Relaxed point defects in In2Sc2Ir4Ba5Sr7O24 (P2)

Each is one defect in a periodic cell, named by the atoms that it adds and removes. Nearby atoms may have rearranged, and its site needn't be the most stable one. Unless it was free, the lattice is the bulk crystal's, which may come from another functional.

Sr in place of one O atom (Ba10In4Ir8O47Sc4Sr15, charge +2), loosely relaxed in r2SCAN:
88
Lattice="-6.4128 0 9.502 7.3206 0 9.4998 -6.8667 9.8677 0.0011" pbc="T T T"
O -1.09 1.506 1.098
O -3.023 5.762 2.029
O -6.583 9.191 1.978
Ir -4.974 5.092 2.336
Ba -2.377 3.19 2.99
O -5.581 6.7 3.543
O -1.312 0.89 4.246
O -4.692 4.202 4.197
In -6.61 5.166 4.747
Sr -3.193 6.301 4.746
Sc -3.316 9.86 4.657
Sr -6.68 8.621 4.758
Sc -10.023 9.861 4.815
O 1.786 0.868 5.252
O -1.663 4.231 5.316
O -7.66 6.695 5.978
O -3.986 8.289 5.955
O -0.744 6.718 6.077
Ba -0.555 1.876 6.525
Ba -3.965 3.168 6.509
O -2.806 0.593 6.799
O -6.281 4.542 6.842
O 4.11 0.637 6.93
O 0.578 4.499 6.861
Ir -4.727 9.853 7.137
Ir -8.265 5.116 7.192
Ir -1.395 5.063 7.209
O -6.701 9.191 7.401
O -3.402 5.611 7.544
Sr -5.686 6.819 7.778
Sr -9.034 8.145 7.783
Sr -2.589 7.761 8.233
O -5.288 1.645 8.354
O 1.512 1.555 8.357
O -2.007 3.42 8.387
O -11.201 8.948 8.949
O -7.937 6.054 9.017
O -4.502 8.966 9.007
O -1.115 5.956 9.07
In 0.416 0.01 9.492
Sr -2.974 1.309 9.485
Sr 3.895 1.356 9.509
Ba -6.391 3.737 9.537
Ba 0.471 3.725 9.518
Sc -2.964 4.932 9.549
Sc -9.822 5.094 9.527
O -4.774 6.014 9.991
O 2.023 6.021 10.004
O -8.368 8.95 10.112
O -1.604 8.9 10.102
O -3.88 3.389 10.625
O 2.992 3.489 10.616
O -0.622 1.552 10.685
Sr -7.255 6.837 11.246
Sr -10.69 8.097 11.192
Sr -3.748 8.058 11.246
Sr -0.351 6.824 11.266
O -2.556 5.681 11.533
O -6.064 9.204 11.536
Ir -4.506 5.021 11.823
Ir -1.213 9.835 11.894
Ir -8.029 9.843 11.954
O -3.153 0.552 12.185
O -6.491 4.467 12.169
O 0.375 4.492 12.179
O 3.686 0.556 12.257
Ba -5.404 1.848 12.441
Ba 1.504 1.948 12.465
Ba -1.923 3.174 12.511
O -5.072 6.59 12.981
O -8.535 8.281 13.242
O -1.778 8.278 13.16
O -4.249 4.147 13.692
Sr -5.607 8.639 13.785
O -0.894 0.856 13.87
In -6.157 5.101 14.268
Sr -2.697 6.302 14.274
O 2.212 0.891 14.749
O -1.229 4.232 14.822
O -3.743 8.266 15.39
Sr -7.524 9.021 15.696
Ba -0.048 2.174 16.046
Ba -3.558 3.198 16.038
Ir -4.476 9.821 16.643
O -2.887 5.752 17.006
Sr -5.036 6.795 17.285
O -1.582 3.514 17.92
In -5.985 9.824 18.89

Sr in place of one O atom (Ba10In4Ir8O47Sc4Sr15, charge +4), loosely relaxed in r2SCAN:
88
Lattice="-6.4128 0 9.502 7.3206 0 9.4998 -6.8667 9.8677 0.0011" pbc="T T T"
O -1.091 1.528 1.171
O -3.092 5.722 1.998
O -6.572 9.186 2.072
Ir -5.047 5.073 2.36
Ba -2.384 3.268 2.929
O -5.591 6.636 3.621
O -1.181 0.961 4.207
O -4.665 4.074 4.183
Sc -2.987 0.128 4.643
Sr -3.229 6.336 4.763
Sr -6.577 8.611 4.8
Sc -3.289 9.861 4.785
In -6.409 5.027 4.924
O 1.785 0.956 5.249
O -1.735 4.17 5.32
O -4.187 8.309 5.897
O -7.608 6.624 5.951
O -0.798 6.644 5.971
Ba -0.55 1.901 6.557
Ba -3.979 3.25 6.601
O -2.868 0.603 6.686
O 4.037 0.632 6.836
O 0.54 4.517 6.841
O -6.323 4.468 7.004
Ir 2.088 0.032 7.114
Ir -8.306 5.101 7.192
Ir -1.433 5.084 7.168
O -6.741 9.224 7.435
O -3.394 5.754 7.464
Sr -5.577 6.889 7.792
Sr -2.239 8.135 7.798
Sr -8.917 8.128 7.87
Sr 1.07 6.818 7.992
O -5.289 1.483 8.373
O 1.501 1.59 8.375
O -2.085 3.493 8.413
O -11.316 9.026 8.899
O -8.03 6.067 9.007
O -1.095 6.057 8.964
O -4.457 8.99 8.95
In 0.443 0.014 9.507
In 7.28 0 9.511
Sr -2.98 1.357 9.517
Sr 3.827 1.389 9.511
Ba 0.393 3.721 9.536
Ba -6.429 3.75 9.549
Sc -9.903 5.114 9.508
Sc -3.01 5.123 9.475
O -4.935 6.02 9.989
O 1.931 6.063 10.071
O -8.44 9.004 10.064
O -1.562 8.964 10.08
O 2.882 3.498 10.595
O -3.871 3.565 10.65
O -0.62 1.572 10.685
Sr -0.287 6.938 11.066
Sr -7.277 6.858 11.207
Sr -3.87 8.183 11.222
O -2.593 5.941 11.331
Sr -10.678 8.118 11.272
O -6.163 9.222 11.575
Ir -4.502 5.201 11.843
Ir -1.256 0 11.897
Ir -1.194 9.858 11.909
O -3.208 0.615 12.182
O 3.739 0.738 12.227
O -6.412 4.464 12.182
O 0.251 4.565 12.297
Ba -5.398 1.9 12.47
Ba 1.434 1.855 12.49
Ba -2.007 2.987 12.485
O -5.327 6.752 13.013
O -8.811 8.287 13.069
O -1.869 8.273 13.321
Sr -1.67 5.839 13.481
O -0.925 0.878 13.796
O -4.069 4.54 13.786
In -6.25 5.054 14.234
Sr -6.633 8.574 14.164
O -4.403 9.313 14.701
Sr -3.811 6.965 14.825
O -1.075 4.025 14.882
Ba -3.574 3.256 16.031
Ba -0.198 1.871 16.135
Ir -4.365 9.832 16.574
O -2.971 5.903 16.96
O -6.301 9.167 16.962
O -1.65 3.529 17.94

Sr in place of one O atom (Ba10In4Ir8O47Sc4Sr15, charge -2), loosely relaxed in r2SCAN:
88
Lattice="-6.4128 0 9.502 7.3206 0 9.4998 -6.8667 9.8677 0.0011" pbc="T T T"
O -1.145 1.595 1.177
O -3.025 5.788 2.014
O -6.561 9.194 2.002
Ir -4.963 5.096 2.342
Ba -2.327 3.233 3.026
O -5.581 6.703 3.532
O -1.251 0.979 4.233
O -4.687 4.22 4.209
In -6.602 5.182 4.743
Sc -3.284 9.845 4.706
Sr -3.098 6.325 4.847
Sr -6.655 8.653 4.755
Sc -3.111 0.011 4.851
O 1.779 0.865 5.232
O -1.781 4.141 5.43
O -4.127 8.28 5.924
O -7.639 6.708 5.982
Ba -0.475 1.944 6.486
Ba -3.961 3.119 6.493
O -1.061 6.94 6.591
O -2.52 0.591 6.773
O 4.039 0.75 6.779
O -6.282 4.552 6.825
Ir 2.121 0.007 7.117
O 0.57 4.468 7.074
Ir -8.265 5.131 7.181
Ir -1.435 5.034 7.306
O -6.681 9.165 7.426
O -3.441 5.568 7.569
Sr -9.051 8.156 7.736
Sr -5.655 6.817 7.772
O -5.304 1.604 8.24
Sr -2.542 7.731 8.343
O 1.538 1.566 8.379
O -2.014 3.32 8.402
O -11.259 8.9 8.846
O -7.925 6.046 9.017
O -4.514 8.998 8.981
O -1.134 5.868 9.172
In 0.243 9.791 9.283
Sr -3.022 1.247 9.387
In 0.394 0.009 9.48
Sr 3.964 1.355 9.481
Ba -6.385 3.674 9.49
Sc -9.822 5.105 9.522
Ba 0.465 3.705 9.567
Sc -2.978 4.872 9.567
O -4.757 6.004 9.958
O 2.029 6.012 10.003
O -8.397 8.931 10.104
O -1.743 8.755 10.311
O -3.899 3.286 10.596
O 3.02 3.496 10.616
O -0.646 1.526 10.673
Sr -10.734 8.124 11.156
Sr -3.813 8.194 11.216
Sr -7.216 6.787 11.273
Sr -0.383 6.852 11.293
O -2.512 5.597 11.549
O -6.088 9.223 11.544
Ir -4.476 4.986 11.768
Ir -1.19 9.855 11.942
O -6.482 4.415 11.979
Ir -8.048 9.832 11.954
O -3.159 0.533 12.213
O 0.391 4.477 12.2
O 3.73 0.61 12.255
Ba -5.407 1.849 12.415
Ba 1.536 1.909 12.451
Ba -1.927 3.133 12.502
O -4.808 6.729 12.707
O -8.555 8.28 13.247
O -1.684 8.289 13.214
O -4.188 4.082 13.627
O -0.867 0.865 13.843
Sr -5.687 8.47 13.827
Sr -2.737 6.304 14.182
In -6.203 5.274 14.276
O 2.254 0.88 14.644
O -1.234 4.26 14.804
O -3.689 8.249 15.296
Sr -7.395 9.145 15.889
Ba -0.039 2.192 16.02
Ba -3.609 3.259 16.008
Ir -4.455 9.788 16.484
O -2.884 5.777 17.011
Sr -5.1 6.818 17.279
O -1.598 3.525 17.892

Sr in place of one O atom (Ba10In4Ir8O47Sc4Sr15, charge -4), loosely relaxed in r2SCAN:
88
Lattice="-6.4128 0 9.502 7.3206 0 9.4998 -6.8667 9.8677 0.0011" pbc="T T T"
O -1.392 1.658 1.253
Sr -4.372 8.091 1.665
O -3.016 5.654 1.893
O -6.575 9.16 2.12
Ba -2.329 3.053 3.063
O -5.509 6.69 3.386
O -4.408 4.098 3.81
O -1.34 0.814 4.264
Sr -3.236 6.324 4.67
Sr -6.634 8.48 4.658
In -6.545 5.006 4.809
Sc -3.158 9.805 4.757
O 1.839 0.868 5.185
O -1.641 4.177 5.341
O -4.116 8.222 5.831
Ba -3.935 3.238 6.004
O -7.753 6.63 6.01
O -0.797 6.653 6.053
Ba -0.499 1.764 6.51
O -2.73 0.623 6.753
O 4.119 0.591 6.823
O 0.542 4.481 6.915
O -6.635 9.017 7.018
Ir -4.704 9.81 7.019
Ir -4.707 0.184 7.121
Ir -8.29 5.015 7.229
Ir -1.453 5.047 7.215
O -6.287 4.141 7.532
O -3.404 5.698 7.481
Sr -5.602 6.757 7.699
Sr -8.948 8.1 7.693
Sr -2.083 8.136 7.772
O 1.687 1.627 8.209
O -2.233 3.446 8.419
Sr -4.723 2.802 8.653
O -11.131 8.927 8.84
O -4.316 8.851 8.845
O -1.18 6.013 9.035
O -8.088 6.126 8.988
In -6.419 9.819 9.356
In -6.317 0.221 9.503
Sr 3.842 1.294 9.453
Ba 0.382 3.657 9.485
Sc -3.01 5.15 9.534
Sr -2.614 0.959 9.603
Ba -7.051 3.995 9.93
O 1.885 6.075 9.866
O -4.928 6.003 10.012
O -1.496 8.958 10.024
O -8.624 8.729 10.32
O 2.891 3.456 10.488
O -3.915 3.486 10.703
O -0.728 1.715 10.934
Sr -0.371 6.867 11.203
Sr -3.854 8.128 11.22
Sr -7.277 6.978 11.301
O -2.641 5.779 11.507
Ir 2.314 5.078 11.676
O -6.069 9.163 11.775
Ir -4.585 5.094 11.873
Ir -1.23 9.822 11.893
O 0.32 4.525 12.031
Ir -8.048 9.829 12.002
O 3.672 0.514 12.199
O -3.145 0.557 12.232
O -6.517 4.499 12.347
Ba -5.38 1.798 12.43
Ba 1.468 1.865 12.418
Ba -1.943 3.242 12.561
O -5.197 6.672 13.046
O -1.674 8.178 13.078
O -8.562 8.21 13.191
O -4.269 4.204 13.707
O -0.833 0.908 13.812
Sr -2.652 6.26 14.199
Sr -6.096 8.642 14.298
Sc -2.776 9.723 14.274
In -6.144 5.158 14.353
O 2.298 0.957 14.699
O -1.357 4.074 14.916
O -3.694 8.115 15.151
Ba -0.105 1.879 16.046
Ba -3.579 3.177 15.984
O -6.225 9.224 16.849
O -2.905 5.754 16.851
Sr -5.041 6.977 17.167
O -1.743 3.471 17.91
Sc -2.679 5.122 18.921

Sr in place of one O atom (Ba10In4Ir8O47Sc4Sr15, charge +1, atomic moments summing to 0.8 μB), relaxed in r2SCAN:
88
Lattice="-6.4128 0 9.502 7.3206 0 9.4998 -6.8667 9.8677 0.0011" pbc="T T T"
O -1.129 1.52 1.124
O -3.03 5.765 2.025
O -6.594 9.185 1.969
Ir -4.977 5.092 2.333
Ba -2.378 3.184 2.998
O -5.584 6.698 3.537
O -1.267 0.93 4.246
O -4.693 4.208 4.198
In -6.61 5.163 4.747
Sc -3.285 9.845 4.678
Sc -3.114 0.016 4.845
Sr -3.192 6.314 4.751
Sr -6.668 8.627 4.757
O 1.801 0.86 5.243
O -1.665 4.249 5.325
O -4.023 8.277 5.948
O -7.65 6.691 5.981
O -0.74 6.722 6.087
Ba -0.505 1.9 6.509
Ba -3.951 3.162 6.509
O -2.655 0.624 6.801
O -6.278 4.537 6.843
O 4.095 0.646 6.868
O 0.584 4.517 6.874
Ir -4.728 9.849 7.128
Ir -8.262 5.114 7.191
Ir -1.395 5.073 7.222
O -6.689 9.181 7.405
O -3.397 5.626 7.555
Sr -5.672 6.815 7.781
Sr -9.031 8.161 7.766
O -5.312 1.637 8.314
Sr -2.557 7.787 8.27
O 1.527 1.554 8.361
O -2.012 3.43 8.397
O -11.231 8.93 8.896
O -7.935 6.046 9.019
O -4.513 8.958 9
O -1.123 5.945 9.091
In 0.313 9.774 9.321
Sr -2.999 1.294 9.437
In 0.408 0.011 9.481
Sr 3.91 1.329 9.508
Ba -6.4 3.707 9.538
Ba 0.469 3.73 9.518
Sc -9.823 5.093 9.523
Sc -2.974 4.937 9.556
O -4.794 6.005 10.001
O 2.022 6.015 9.999
O -8.385 8.949 10.105
O -1.747 8.837 10.234
O -3.889 3.386 10.625
O 2.994 3.488 10.611
O -0.631 1.549 10.676
Sr -7.269 6.836 11.249
Sr -10.724 8.117 11.162
Sr -0.375 6.842 11.274
Sr -3.792 8.052 11.27
O -2.57 5.672 11.549
O -6.071 9.203 11.524
Ir -4.521 5.013 11.831
Ir -8.031 9.838 11.948
Ir -1.221 9.836 11.928
O -3.146 0.547 12.196
O -6.504 4.463 12.176
O 0.37 4.489 12.178
O 3.688 0.558 12.281
Ba -5.407 1.819 12.419
Ba 1.512 1.951 12.451
Ba -1.931 3.159 12.508
O -5.09 6.586 12.999
O -8.532 8.272 13.233
O -1.746 8.278 13.198
O -4.258 4.138 13.698
Sr -5.598 8.673 13.788
O -0.857 0.841 13.862
In -6.16 5.108 14.278
Sr -2.693 6.306 14.272
O 2.27 0.927 14.712
O -1.23 4.233 14.818
O -3.707 8.277 15.352
Sr -7.449 9.028 15.763
Ba -0.036 2.162 16.046
Ba -3.553 3.197 16.038
Ir -4.465 9.825 16.575
O -2.884 5.757 17.002
Sr -5.033 6.831 17.294
O -1.587 3.512 17.915

Sr in place of one O atom (Ba10In4Ir8O47Sc4Sr15, charge +3, atomic moments summing to 1 μB), loosely relaxed in r2SCAN:
88
Lattice="-6.4128 0 9.502 7.3206 0 9.4998 -6.8667 9.8677 0.0011" pbc="T T T"
O -1.109 1.505 1.227
O -3.085 5.725 2.006
O -6.563 9.199 2.048
Ir -5.045 5.08 2.361
Ba -2.396 3.254 2.952
O -5.611 6.651 3.608
O -1.319 0.922 4.225
O -4.654 4.112 4.193
Sc -3.169 0.142 4.656
Sr -3.208 6.321 4.776
Sr -6.604 8.627 4.8
Sc -3.277 9.835 4.779
In -6.407 5.036 4.922
O 1.769 0.929 5.245
O -1.723 4.142 5.312
O -7.644 6.624 5.929
O -4.197 8.288 5.899
O -0.8 6.638 5.967
Ba -0.58 1.867 6.545
Ba -4.042 3.155 6.601
O -2.869 0.471 6.757
O 4.058 0.61 6.828
O 0.541 4.468 6.843
O -6.318 4.489 6.997
Ir 2.096 0.017 7.111
Ir -8.306 5.083 7.188
Ir -1.44 5.052 7.156
O -6.724 9.206 7.432
O -3.396 5.73 7.451
Sr -5.569 6.872 7.795
Sr -2.21 8.118 7.773
Sr -8.903 8.094 7.88
Sr 1.071 6.749 7.972
O 1.501 1.577 8.368
O -2.098 3.459 8.395
O -5.37 1.705 8.566
O -11.277 8.873 8.832
O -4.441 8.985 8.945
O -1.11 6.027 8.953
O -8.033 6.057 9.01
In 0.445 0.005 9.51
In -6.366 0.07 9.459
Sr -3.044 1.358 9.498
Sr 3.85 1.376 9.506
Ba 0.394 3.7 9.538
Sc -9.897 5.097 9.51
Sc -3.019 5.099 9.462
Ba -6.458 3.792 9.598
O -4.919 6.039 10.007
O -1.49 8.981 10.021
O 1.931 6.039 10.064
O -8.425 8.971 10.072
O 2.897 3.502 10.601
O -0.655 1.552 10.659
O -3.867 3.58 10.694
Sr -0.264 6.954 11.011
Sr -7.264 6.858 11.24
Sr -3.859 8.168 11.213
O -2.573 5.937 11.297
Sr -10.668 8.099 11.258
O -6.155 9.218 11.579
Ir -4.474 5.221 11.869
Ir -1.224 9.821 11.901
Ir -8.12 9.852 11.901
O 3.724 0.695 12.143
O -3.218 0.579 12.18
O -6.393 4.493 12.232
O 0.254 4.569 12.278
Ba -5.411 1.883 12.479
Ba 1.449 1.877 12.491
Ba -2.002 2.953 12.487
O -5.253 6.793 13.074
O -8.734 8.273 13.111
O -2.079 8.252 13.349
Sr -1.664 5.818 13.421
O -0.957 0.873 13.786
O -4.042 4.512 13.791
Sr -6.49 8.66 14.191
In -6.217 5.08 14.263
O 2.187 0.671 14.723
O -1.066 4.017 14.872
Sr -3.692 6.953 14.919
Ba -3.542 3.208 16.025
Ba -0.119 1.85 16.11
Ir -4.278 9.565 16.462
O -6.221 9.116 16.871
O -2.979 5.826 16.986
O -1.639 3.516 17.942

Sr in place of one O atom (Ba10In4Ir8O47Sc4Sr15, charge -1, atomic moments summing to 0.8 μB), loosely relaxed in r2SCAN:
88
Lattice="-6.4128 0 9.502 7.3206 0 9.4998 -6.8667 9.8677 0.0011" pbc="T T T"
O -1.11 1.545 1.113
O -3.018 5.783 2.021
O -6.564 9.197 1.966
Ir -4.96 5.095 2.343
Ba -2.323 3.23 3.02
O -5.579 6.707 3.53
O -1.273 0.935 4.23
O -4.686 4.215 4.208
In -6.601 5.187 4.742
Sc -3.3 9.854 4.706
Sr -3.101 6.316 4.837
Sr -6.659 8.646 4.755
Sc -10 9.864 4.819
O 1.77 0.872 5.239
O -1.781 4.127 5.423
O -4.121 8.282 5.932
O -7.65 6.711 5.978
Ba -0.515 1.922 6.5
Ba -3.97 3.125 6.5
O -1.056 6.943 6.594
O -2.642 0.586 6.753
O 4.048 0.713 6.829
O -6.286 4.557 6.822
Ir 2.109 0.007 7.124
O 0.562 4.451 7.055
Ir -8.269 5.132 7.179
Ir -1.436 5.03 7.296
O -6.704 9.181 7.424
O -3.446 5.557 7.564
Sr -5.673 6.821 7.77
Sr -9.052 8.15 7.751
O -5.298 1.612 8.294
Sr -2.58 7.711 8.298
O 1.525 1.566 8.379
O -2.012 3.316 8.396
O -11.225 8.912 8.901
O -7.93 6.051 9.015
O -4.521 8.997 8.985
O -1.135 5.876 9.158
In 0.334 9.796 9.316
Sr -2.999 1.262 9.434
In 0.398 0.007 9.495
Sr 3.931 1.376 9.478
Ba -6.377 3.7 9.489
Sc -9.821 5.105 9.525
Ba 0.465 3.701 9.565
Sc -2.973 4.871 9.561
O -4.747 6.011 9.951
O 2.03 6.015 10.006
O -8.379 8.925 10.124
O -1.66 8.848 10.191
O -3.892 3.293 10.603
O 3.021 3.492 10.622
O -0.641 1.529 10.684
Sr -10.7 8.108 11.181
Sr -3.752 8.177 11.192
Sr -7.201 6.789 11.272
Sr -0.364 6.838 11.277
O -2.51 5.627 11.533
O -6.07 9.228 11.555
Ir -4.467 4.996 11.764
Ir -1.188 9.855 11.908
O -6.47 4.403 11.981
Ir -8.039 9.837 11.968
O -3.157 0.533 12.214
O 3.728 0.607 12.245
O 0.393 4.484 12.197
Ba -5.398 1.861 12.426
Ba 1.526 1.909 12.469
Ba -1.922 3.149 12.503
O -4.791 6.744 12.691
O -1.712 8.291 13.178
O -8.542 8.293 13.276
O -4.184 4.096 13.625
Sr -5.669 8.452 13.812
O -0.892 0.892 13.855
Sr -2.736 6.303 14.191
In -6.208 5.267 14.264
O 2.22 0.854 14.692
O -1.232 4.26 14.805
O -3.707 8.252 15.337
Sr -7.421 9.142 15.838
Ba -0.056 2.209 16.023
Ba -3.618 3.255 16.005
Ir -4.466 9.787 16.563
O -2.887 5.772 17.011
Sr -5.099 6.784 17.271
O -1.596 3.524 17.893

Sr in place of one Ir atom (Ba10In4Ir7O48Sc4Sr15, charge -1), relaxed in r2SCAN:
88
Lattice="-6.4128 0 9.502 7.3206 0 9.4998 -6.8667 9.8677 0.0011" pbc="T T T"
O -1.052 1.543 1.132
O -3.053 5.74 1.984
O -6.557 9.181 2.073
Ir -5.005 5.07 2.302
Ba -2.404 3.156 2.896
O -5.597 6.652 3.527
O -4.715 4.17 4.166
O -1.309 0.826 4.272
In -6.627 5.094 4.749
Sr -3.214 6.326 4.66
Sr -6.619 8.587 4.748
Sc -3.206 9.807 4.737
O -1.667 3.984 5.106
O 1.8 0.854 5.229
O -0.797 6.821 5.742
O -4.172 8.253 5.856
O -7.644 6.653 5.965
Ba -0.547 1.827 6.51
Ba -4.022 3.164 6.527
O -2.785 0.587 6.791
O 4.085 0.551 6.822
O -6.322 4.419 6.825
O 0.843 4.494 6.822
Ir -4.748 9.832 7.094
Ir -11.611 9.856 7.097
Ir -8.263 5.071 7.176
Sr -1.401 5.057 7.155
O -6.725 9.197 7.415
O -3.583 5.715 7.617
Sr -5.629 6.84 7.804
Sr -9 8.113 7.762
Sr -2.174 8.106 7.794
O -5.342 1.544 8.361
O 1.542 1.538 8.355
O -2.135 3.321 8.581
O -11.287 8.94 8.934
O -7.95 6.023 9.009
O -4.434 8.947 8.95
O -1.175 6.095 9.218
Sr 3.883 1.329 9.493
Ba -6.394 3.746 9.497
Ba 0.454 3.736 9.509
Sc -9.844 5.086 9.483
In -6.405 9.85 9.503
In 0.453 9.831 9.498
Sr -3.001 1.324 9.555
Sc -3.029 5.071 9.562
O 2.016 6.029 9.973
O -8.388 8.96 10.045
O -1.553 8.995 10.043
O -4.915 6.07 10.073
O 2.926 3.475 10.553
O -0.571 1.551 10.665
O -3.974 3.452 10.657
Sr -10.684 8.097 11.211
Sr -3.805 8.078 11.234
Sr -7.242 6.84 11.259
Sr -0.415 6.848 11.307
O -2.612 5.721 11.613
O -6.109 9.178 11.574
Ir -4.568 5.072 11.856
Ir -1.202 9.846 11.899
Ir -8.077 9.858 11.893
O -6.542 4.5 12.143
O -3.165 0.617 12.186
O 3.702 0.587 12.184
O 0.351 4.464 12.155
Ba -5.408 1.887 12.494
Ba 1.485 1.873 12.479
Ba -1.958 3.19 12.467
O -5.131 6.668 13.055
O -8.738 8.275 13.052
O -1.795 8.265 13.121
O -4.271 4.142 13.686
O -0.891 0.876 13.765
Sr -2.771 6.302 14.25
Sr -6.149 8.642 14.198
Sc -2.737 9.825 14.246
In -6.192 5.11 14.259
O 2.261 0.904 14.741
O -1.238 4.187 14.805
O -3.7 8.278 15.372
Ba -0.12 1.846 16.034
Ba -3.496 3.155 15.988
O -6.257 9.189 16.936
O -2.862 5.793 16.997
Sr -5.043 6.871 17.231
O -1.589 3.475 17.917

Sr in place of one In atom (Ba10In3Ir8O48Sc4Sr15, charge -1), loosely relaxed in r2SCAN:
88
Lattice="-6.4128 0 9.502 7.3206 0 9.4998 -6.8667 9.8677 0.0011" pbc="T T T"
O -1.075 1.55 1.133
O -3.043 5.726 2.016
O -6.556 9.192 2.079
Ir -5 5.064 2.32
Ba -2.406 3.177 2.972
O -5.612 6.645 3.533
O -4.709 4.166 4.182
O -1.347 0.891 4.261
In -6.635 5.097 4.748
Sr -3.204 6.31 4.748
Sr -6.643 8.591 4.738
Sc -3.204 9.825 4.747
O 1.789 0.888 5.209
O -1.702 4.165 5.315
O -7.68 6.634 5.942
O -4.165 8.256 5.858
O -0.803 6.644 5.963
Ba -0.543 1.848 6.53
Ba -4.009 3.175 6.519
O -2.796 0.6 6.812
O 4.093 0.611 6.805
O -6.3 4.478 6.849
O 0.561 4.478 6.838
Ir -11.621 9.851 7.098
Ir -4.732 9.855 7.068
Ir -8.274 5.075 7.182
Ir -1.414 5.064 7.176
O -6.727 9.123 7.2
O -3.37 5.725 7.482
Sr -5.55 6.869 7.727
Sr -9 8.107 7.777
Sr -2.132 8.096 7.761
O 1.647 1.676 8.252
O -5.334 1.55 8.364
O -2.065 3.469 8.404
O -11.328 8.933 8.935
O -4.244 8.891 8.871
O -7.96 6.029 9.014
O -1.095 6.017 9.007
Sr -2.982 1.327 9.538
Sr 3.895 1.326 9.458
Ba -6.416 3.743 9.499
Ba 0.451 3.699 9.498
Sc -9.844 5.081 9.503
Sc -2.981 5.081 9.497
Sr -6.413 9.832 9.499
In 0.455 9.842 9.497
O -4.867 6.029 9.985
O 2.001 6.016 9.989
O -8.578 8.888 10.127
O -1.494 8.932 10.063
O -3.912 3.48 10.579
O 2.971 3.47 10.59
O -0.735 1.676 10.746
Sr -0.379 6.841 11.243
Sr -10.693 8.094 11.233
Sr -3.826 8.106 11.22
Sr -7.275 6.868 11.271
O -2.595 5.747 11.508
Ir -4.552 5.075 11.817
O -6.095 9.123 11.797
Ir -8.09 9.854 11.929
Ir -1.201 9.851 11.9
O -3.183 0.609 12.189
O 3.707 0.6 12.183
O -6.525 4.477 12.151
O 0.348 4.476 12.159
Ba -5.402 1.875 12.463
Ba 1.455 1.85 12.468
Ba -1.962 3.204 12.501
O -5.146 6.634 13.057
O -8.657 8.256 13.14
O -1.791 8.267 13.122
O -4.271 4.169 13.67
O -0.879 0.892 13.785
Sr -2.751 6.317 14.249
Sc -2.75 9.827 14.248
In -6.189 5.096 14.251
Sr -6.185 8.591 14.259
O 2.258 0.888 14.733
O -1.232 4.169 14.827
O -3.711 8.268 15.375
Ba -0.098 1.872 16.037
Ba -3.545 3.202 15.992
O -6.266 9.191 16.917
O -2.91 5.746 16.991
Sr -5.123 6.843 17.256
O -1.595 3.48 17.917

Sc in place of one O atom (Ba10In4Ir8O47Sc5Sr14, charge +1), loosely relaxed in r2SCAN:
88
Lattice="-6.4128 0 9.502 7.3206 0 9.4998 -6.8667 9.8677 0.0011" pbc="T T T"
O -0.485 1.51 1.416
Sr -4.095 7.823 1.789
O -2.99 5.629 2.025
Ir -4.978 5.005 2.337
O -6.479 8.948 2.343
Ir -8.41 9.83 2.464
Ba -2.358 3.143 2.971
Ba 1.033 2.175 3.346
O -5.544 6.585 3.575
O -4.703 4.102 4.18
O -1.296 0.831 4.353
In -6.629 5.131 4.746
Sr -3.195 6.266 4.766
Sr -6.62 8.581 4.798
Sc -10.102 9.824 4.838
Sc -3.224 9.765 4.797
O 1.825 0.839 5.251
O -1.659 4.146 5.284
O -0.85 6.66 5.894
O -4.169 8.223 5.914
O -7.644 6.681 5.985
Ba -3.991 3.198 6.486
Ba -0.579 1.869 6.56
O 4.073 0.557 6.711
O -6.317 4.478 6.835
O 0.576 4.507 6.809
O -2.852 0.687 6.921
Ir -1.4 5.077 7.138
Ir -4.744 9.836 7.102
Ir -8.292 5.104 7.172
Ir -4.848 0.102 7.285
O -6.712 9.189 7.434
O -3.372 5.721 7.46
Sr -2.184 8.036 7.746
Sr -9.054 8.111 7.737
Sr -5.592 6.842 7.751
O 1.509 1.558 8.325
O -2.006 3.512 8.384
O -7.963 6.021 9.011
O -1.091 6.03 8.963
O -4.444 8.969 8.976
O -11.298 8.967 9.105
Sr -2.722 1.42 9.359
Sr 3.687 1.374 9.521
Ba -6.448 3.745 9.481
Ba 0.48 3.772 9.47
Sc -9.836 5.062 9.49
Sc -2.985 5.102 9.46
In -6.409 9.817 9.503
O -4.87 6.049 9.969
O 2.025 5.982 10.011
O -8.368 8.919 9.981
O -1.47 8.91 10.116
Sc -5.216 0.25 10.532
O -3.929 3.495 10.522
O -0.603 1.56 10.595
O 2.95 3.432 10.599
Sr -7.197 6.848 11.225
Sr -0.354 6.844 11.192
Sr -3.735 8.124 11.241
O -2.577 5.767 11.449
O -3.473 0.563 11.693
O -6.227 9.244 11.655
Ir -1.343 0.008 11.792
Ir -4.532 5.123 11.786
O 3.804 0.633 12.187
O 0.367 4.44 12.156
O -6.503 4.551 12.154
Ba -1.954 3.255 12.396
Ba 1.506 1.846 12.459
O -5.133 6.721 12.972
O -8.753 8.288 13.057
O -1.844 8.298 13.09
O -1.083 0.952 13.619
O -4.209 4.314 13.701
In -6.172 5.204 14.239
Sr -2.729 6.359 14.231
Sr -6.144 8.612 14.257
O 2.21 0.894 14.818
O -1.276 4.27 14.769
O -3.649 8.262 15.361
Ba -0.149 2.044 15.669
Ba -3.529 3.228 16.032
O -6.273 8.996 16.698
O -2.911 5.773 17.003
Sr -5.104 6.898 17.282
O -1.666 3.523 17.899
In -0.003 0.551 18.213
